Relaxed structures from a DFT study of gaseous MoCl4(NCMe); name: (acetonitrile)tetrachloromolybdenum

They can include metastable forms and fragments. An ion may have rearranged or come apart. Learned potentials proposed many of the starting structures.

The neutral form of MoCl4(NCMe) (2 C, 4 Cl, 3 H, 1 Mo and 1 N atoms, triplet), relaxed in ωB97X-D3(BJ):
11
pbc="F F F"
Mo -0.225 -2.081 -0.713
Cl -2.143 -1.319 -1.602
Cl 1.71 -1.681 -1.785
Cl -0.17 -2.6 1.473
Cl -0.463 -4.22 -1.45
C 0.265 2.449 0.838
C 0.118 1.079 0.373
N 0.003 0.004 0.006
H 1.136 2.901 0.362
H -0.629 3.017 0.578
H 0.398 2.452 1.92

The cation of MoCl4(NCMe) (2 C, 4 Cl, 3 H, 1 Mo and 1 N atoms, charge +1, doublet), relaxed in ωB97X-D3(BJ):
11
pbc="F F F"
Mo -0.19 -2.098 -0.697
Cl -2.066 -1.356 -1.546
Cl 1.611 -1.651 -1.842
Cl -0.279 -2.563 1.433
Cl -0.424 -4.162 -1.409
C 0.265 2.441 0.832
C 0.145 1.067 0.378
N 0.051 -0.015 0.02
H 1.135 2.899 0.357
H -0.638 2.989 0.558
H 0.39 2.451 1.917

The anion of MoCl4(NCMe) (2 C, 4 Cl, 3 H, 1 Mo and 1 N atoms, charge -1, quartet), relaxed in ωB97X-D3(BJ):
11
pbc="F F F"
Mo -0.091 -2.181 -0.12
Cl -2.218 -1.696 -0.945
Cl 1.253 -1.926 -2.099
Cl -0.477 -2.099 2.253
Cl 0.031 -4.529 -0.165
C 0.275 2.564 0.208
C 0.212 1.111 0.127
N 0.151 -0.026 0.06
H -0.668 2.984 -0.144
H 0.442 2.867 1.242
H 1.09 2.931 -0.417
